Relaxed crystal structures

CsBaAsSe4 (Pnma), relaxed in r2SCAN+rVV10:
{"group": "Pnma", "cell": {"a": 19.022, "b": 7.232, "c": 6.843}, "sites": [["Cs", "4c", 0.2049, 0.75, 0.461], ["Ba", "4c", 0.019, 0.25, 0.2003], ["As", "4c", 0.1038, 0.25, 0.7215], ["Se", "4c", -0.0185, 0.25, 0.6759], ["Se", "4c", 0.1686, 0.25, 0.4392], ["Se", "8d", 0.127, 0.5105, 0.9073]]}

CsBaAsSe4 (Pnma), relaxed in r2SCAN+rVV10:
{"group": "Pnma", "cell": {"a": 9.924, "b": 7.177, "c": 12.861}, "sites": [["Cs", "4c", 0.6246, 0.25, 0.4024], ["Ba", "4c", -0.0104, 0.25, 0.6593], ["As", "4c", 0.23, 0.25, 0.4121], ["Se", "4c", -0.004, 0.25, 0.4001], ["Se", "4c", 0.3016, 0.25, 0.5828], ["Se", "8d", 0.302, -0.0236, 0.3347]]}

RbBaAsSe4 (Pnma), relaxed in r2SCAN+rVV10:
{"group": "Pnma", "cell": {"a": 18.346, "b": 7.15, "c": 6.97}, "sites": [["Rb", "4c", 0.2088, 0.75, 0.4983], ["Ba", "4c", 0.022, 0.25, 0.2038], ["As", "4c", 0.1036, 0.25, 0.7199], ["Se", "4c", -0.0229, 0.25, 0.6693], ["Se", "4c", 0.1747, 0.25, 0.449], ["Se", "8d", 0.1286, 0.5106, 0.9049]]}

CsSrAsSe4 (Pnma), relaxed in r2SCAN+rVV10:
{"group": "Pnma", "cell": {"a": 18.331, "b": 7.165, "c": 6.956}, "sites": [["Cs", "4c", 0.2148, 0.75, 0.5161], ["Sr", "4c", 0.025, 0.25, 0.2141], ["As", "4c", 0.0924, 0.25, 0.7231], ["Se", "4c", -0.0303, 0.25, 0.64], ["Se", "4c", 0.169, 0.25, 0.4599], ["Se", "8d", 0.1125, 0.5087, 0.9166]]}

Tl3AsS3 (P213), relaxed in r2SCAN+rVV10:
{"group": "P2_13", "cell": {"a": 9.094}, "sites": [["Tl", "4a", 0.0474, 0.0474, 0.0474], ["Tl", "4a", 0.5838, 0.5838, 0.5838], ["Tl", "4a", 0.8012, 0.8012, 0.8012], ["As", "4a", 0.3026, 0.3026, 0.3026], ["S", "12b", 0.0781, 0.2455, 0.3951]]}

CsSrAsSe4 (P212121), relaxed in r2SCAN+rVV10:
{"group": "P2_12_12_1", "cell": {"a": 18.328, "b": 7.193, "c": 6.958}, "sites": [["Cs", "4a", 0.2151, 0.7581, 0.7645], ["Sr", "4a", 0.0247, 0.2345, 0.4627], ["As", "4a", 0.092, 0.2634, 0.9718], ["Se", "4a", -0.03, 0.2931, 0.8854], ["Se", "4a", 0.1688, 0.2635, 0.7092], ["Se", "4a", 0.1153, 0.5088, 0.1799], ["Se", "4a", 0.1091, -0.0062, 0.1499]]}

CsSrAsSe4 (P21), relaxed in r2SCAN+rVV10:
{"group": "P2_1", "cell": {"a": 6.969, "b": 7.195, "c": 9.924, "beta": 112.47}, "sites": [["Cs", "2a", 0.7988, 0.758, 0.5692], ["Sr", "2a", 0.6866, 0.2417, 0.951], ["As", "2a", 0.122, 0.2685, 0.8165], ["Se", "2a", 0.1691, 0.2977, 0.0605], ["Se", "2a", 0.7752, 0.266, 0.6639], ["Se", "2a", 0.3047, 0.515, 0.7709], ["Se", "2a", 0.2842, 0.0012, 0.7821]]}

CsSrAsSe4 (P212121), relaxed in r2SCAN+rVV10:
{"group": "P2_12_12_1", "cell": {"a": 13.204, "b": 7.084, "c": 9.52}, "sites": [["Cs", "4a", 0.0587, 0.2453, 0.8741], ["Sr", "4a", -0.1495, 0.2412, 0.2558], ["As", "4a", 0.1024, 0.2533, 0.4673], ["Se", "4a", 0.0913, 0.2803, 0.2245], ["Se", "4a", -0.0624, 0.247, 0.5501], ["Se", "4a", 0.1905, 0.5099, 0.5563], ["Se", "4a", 0.1881, -0.0165, 0.5366]]}
